Relaxed surfaces of AlGaF6 (R-3)

Miller indices refer to the conventional cell with roughly a = 5.0 Å, c = 12.7 Å. A slab's termination, or an adsorbate's site, needn't be the most stable one. Unless it was free, the lattice is the bulk crystal's, which may come from another functional.

A (01-12) slab (3 Al, 18 F and 3 Ga atoms), relaxed in r2SCAN:
24
Lattice="4.9036 0 0 0 5.1186 0 0 0 24.4696" pbc="T T F"
F 4.392 0.314 6.988
F 1.096 1.902 8.251
F 1.528 4.481 8.291
Al 0.033 0.416 8.559
Ga 2.455 2.995 8.841
F 3.523 1.51 9.053
F 3.979 4.016 9.067
F 0.507 0.521 10.381
F 1.84 3.088 10.57
F 3.886 2.17 11.821
F 3.398 4.679 11.838
Ga 0 0.632 12.235
Al 2.452 3.191 12.235
F 1.506 1.703 12.632
F 1.018 4.212 12.648
F 3.063 3.294 13.9
F 4.396 0.742 14.088
F 0.924 2.366 15.402
F 1.381 4.871 15.416
Ga 2.448 3.387 15.628
Al 4.871 0.847 15.91
F 3.376 1.901 16.179
F 3.807 4.479 16.218
F 0.512 0.95 17.481

A (11-20) slab (5 Al, 30 F and 5 Ga atoms), relaxed in r2SCAN:
40
Lattice="5.1186 0 0 0.4211 7.0759 0 0 0 25.742" pbc="T T F"
F 3.826 6.517 6.615
F 1.969 4.09 6.733
F 2.678 1.812 7.586
Ga 3.027 7.04 8.047
Al 2.731 3.548 8.086
F 2.896 5.251 8.749
F 4.334 3.228 8.814
F 0.969 0.309 8.887
F 3.651 0.396 9.532
F 1.738 3.131 9.484
F 0.321 5.348 9.943
Ga 5.301 3.545 10.431
Al 0.444 7.071 10.424
F 0.114 1.728 10.922
F 1.954 6.723 11.328
F 3.732 3.897 11.386
F 4.564 6.715 11.902
F 1.246 3.897 11.966
F 2.664 1.812 12.371
Ga 2.559 0 12.871
Al 2.77 3.538 12.871
F 2.876 5.264 13.371
F 0.976 0.361 13.84
F 4.294 3.179 13.776
F 3.586 0.352 14.414
F 1.808 3.179 14.356
F 5.425 5.348 14.82
Al 5.096 0.005 15.318
Ga 0.238 3.531 15.311
F 5.219 1.728 15.799
F 1.889 6.68 16.21
F 3.802 3.945 16.258
F 1.206 3.848 16.928
F 4.571 6.767 16.855
F 2.643 1.824 16.993
Ga 2.513 0.036 17.695
Al 2.809 3.528 17.656
F 2.862 5.264 18.156
F 3.571 2.986 19.009
F 1.714 0.559 19.127

A (10-10) slab (8 Al, 48 F and 8 Ga atoms), relaxed in r2SCAN:
64
Lattice="4.9036 0 0 0 12.7933 0 0 0 24.4035" pbc="T T F"
F 0.581 11.127 6.01
F 4.405 4.701 6.071
F 3.044 0.994 7.299
F 1.534 3.224 7.42
F 1.819 7.503 7.389
Al 0.136 4.196 7.473
F 3.302 9.584 7.472
Ga 4.793 10.59 7.469
F 3.977 3.257 8.428
Ga 2.497 1.996 8.624
F 0.547 5.407 8.613
F 0.973 9.624 8.552
Al 2.398 8.433 8.65
F 4.329 11.823 8.718
F 3.93 7.518 8.945
F 0.886 1.069 8.989
F 3.437 1.055 9.983
F 1.965 3.214 10.031
F 1.529 7.514 9.954
F 2.973 9.576 10.004
Al 4.897 0.033 10.145
Ga 0.002 6.453 10.133
F 3.414 5.305 10.314
F 1.439 11.747 10.298
F 1.001 5.274 11.216
F 3.976 11.72 11.231
Al 2.465 4.237 11.435
F 0.551 1.028 11.524
Ga 2.445 10.638 11.465
F 4.364 7.484 11.601
F 3.926 3.221 11.724
F 0.921 9.577 11.805
F 1.53 3.216 12.598
F 3.429 9.572 12.679
F 2.991 5.31 12.803
Ga 0.007 2.156 12.939
F 1.901 11.765 12.879
Al 4.89 8.556 12.969
F 3.38 1.073 13.172
F 1.451 7.519 13.188
F 1.012 1.047 14.106
F 3.942 7.489 14.089
Ga 2.45 6.341 14.27
Al 2.459 12.76 14.258
F 4.382 3.217 14.4
F 0.922 5.279 14.449
F 0.486 9.579 14.373
F 3.918 11.738 14.421
F 1.566 11.724 15.414
F 3.425 5.275 15.459
F 3.026 0.97 15.686
Al 0.053 4.36 15.753
F 1.905 7.387 15.791
Ga 4.858 10.797 15.779
F 1.479 3.169 15.852
F 3.378 9.536 15.975
Ga 2.562 2.203 16.934
F 4.054 3.209 16.931
Al 2.316 8.598 16.93
F 0.632 5.29 17.014
F 0.918 9.569 16.984
F 4.312 11.799 17.105
F 2.95 8.093 18.332
F 1.87 1.667 18.393

A (10-14) slab (5 Al, 30 F and 5 Ga atoms), relaxed in r2SCAN:
40
Lattice="4.9036 0 0 0 7.0884 0 0 0 26.2343" pbc="T T F"
F 0.757 4.429 6.55
F 4.102 0.937 6.714
Al 4.866 0.676 8.147
Ga 0.042 4.201 8.098
F 0.56 2.383 8.241
F 4.4 6.025 8.225
F 1.514 0.216 8.928
F 3.353 3.771 8.995
F 3.935 0.988 9.617
F 1.029 4.515 9.656
Ga 2.425 0.477 10.589
F 1.936 2.302 10.61
Al 2.473 4.026 10.582
F 2.981 5.764 10.609
F 3.949 3.586 11.507
F 0.888 0.034 11.563
F 1.547 4.291 12.126
F 3.416 0.74 12.189
Al 0 0.304 13.117
F 0.511 2.033 13.11
Ga 0 3.848 13.117
F 4.393 5.663 13.125
F 1.488 6.956 14.046
F 3.357 3.406 14.109
F 4.016 0.575 14.672
F 0.955 4.111 14.727
Ga 2.478 0.132 15.646
F 1.922 1.933 15.625
F 2.968 5.395 15.624
Al 2.43 3.67 15.652
F 3.875 3.182 16.578
F 0.969 6.708 16.618
F 1.55 3.926 17.24
F 3.389 0.392 17.306
F 0.504 1.672 18.009
F 4.343 5.314 17.994
Ga 4.862 3.495 18.137
Al 0.037 7.02 18.088
F 0.801 6.76 19.521
F 4.147 3.267 19.684

A (11-26) slab (7 Al, 42 F and 7 Ga atoms), relaxed in r2SCAN:
56
Lattice="7.0884 0 0 -3.3922 7.7864 0 0 0 24.5599" pbc="T T F"
F 0.146 2.127 6.058
F 2.265 3.203 7.12
F 5.347 3.519 7.206
Ga 0.232 3.226 7.369
F 3.826 5.466 7.402
F 0.455 4.958 7.842
F -0.355 7.392 7.78
Al 3.743 3.685 7.871
F 4.049 2.204 8.835
F 1.958 6.808 8.855
Al 0.155 6.397 9.028
F 0.01 2.64 9.101
Ga 3.709 6.258 9.161
F 3.041 4.413 9.291
F -1.561 5.722 9.319
F 0.543 0.248 9.447
F -0.001 7.707 10.292
F 0.645 5.313 10.447
F 2.029 2.124 10.502
Al 0.315 1.64 10.624
F 5.668 1.211 10.733
Ga 3.848 1.689 10.67
F 3.572 6.035 11.017
F 4.339 3.454 11.138
F 0.013 3.076 11.683
F 0.684 0.605 12.045
F -1.356 5.332 12.194
Ga 0.456 4.831 12.28
Al 4 4.831 12.28
F 2.269 4.33 12.366
F 3.621 1.27 12.514
F 0.899 6.586 12.877
F 3.662 6.207 13.422
F 4.428 3.626 13.543
F 5.725 0.665 13.827
Ga 0.456 0.186 13.89
Al 3.989 0.235 13.936
F 0.268 4.349 14.113
F -1.117 7.538 14.057
F 0.914 1.954 14.268
F 3.762 1.628 15.112
F 2.473 3.94 15.241
F -2.129 5.249 15.269
Ga 4.292 3.404 15.399
Al 0.758 3.265 15.532
F 0.903 7.022 15.459
F -1.046 2.853 15.704
F -3.137 7.458 15.725
F 0.457 4.704 16.718
Al 4.258 5.976 16.688
F 1.267 2.27 16.779
F 4.175 4.195 17.158
Ga 0.68 6.436 17.19
F 2.654 6.143 17.354
F -1.352 6.458 17.44
F 0.766 7.535 18.502
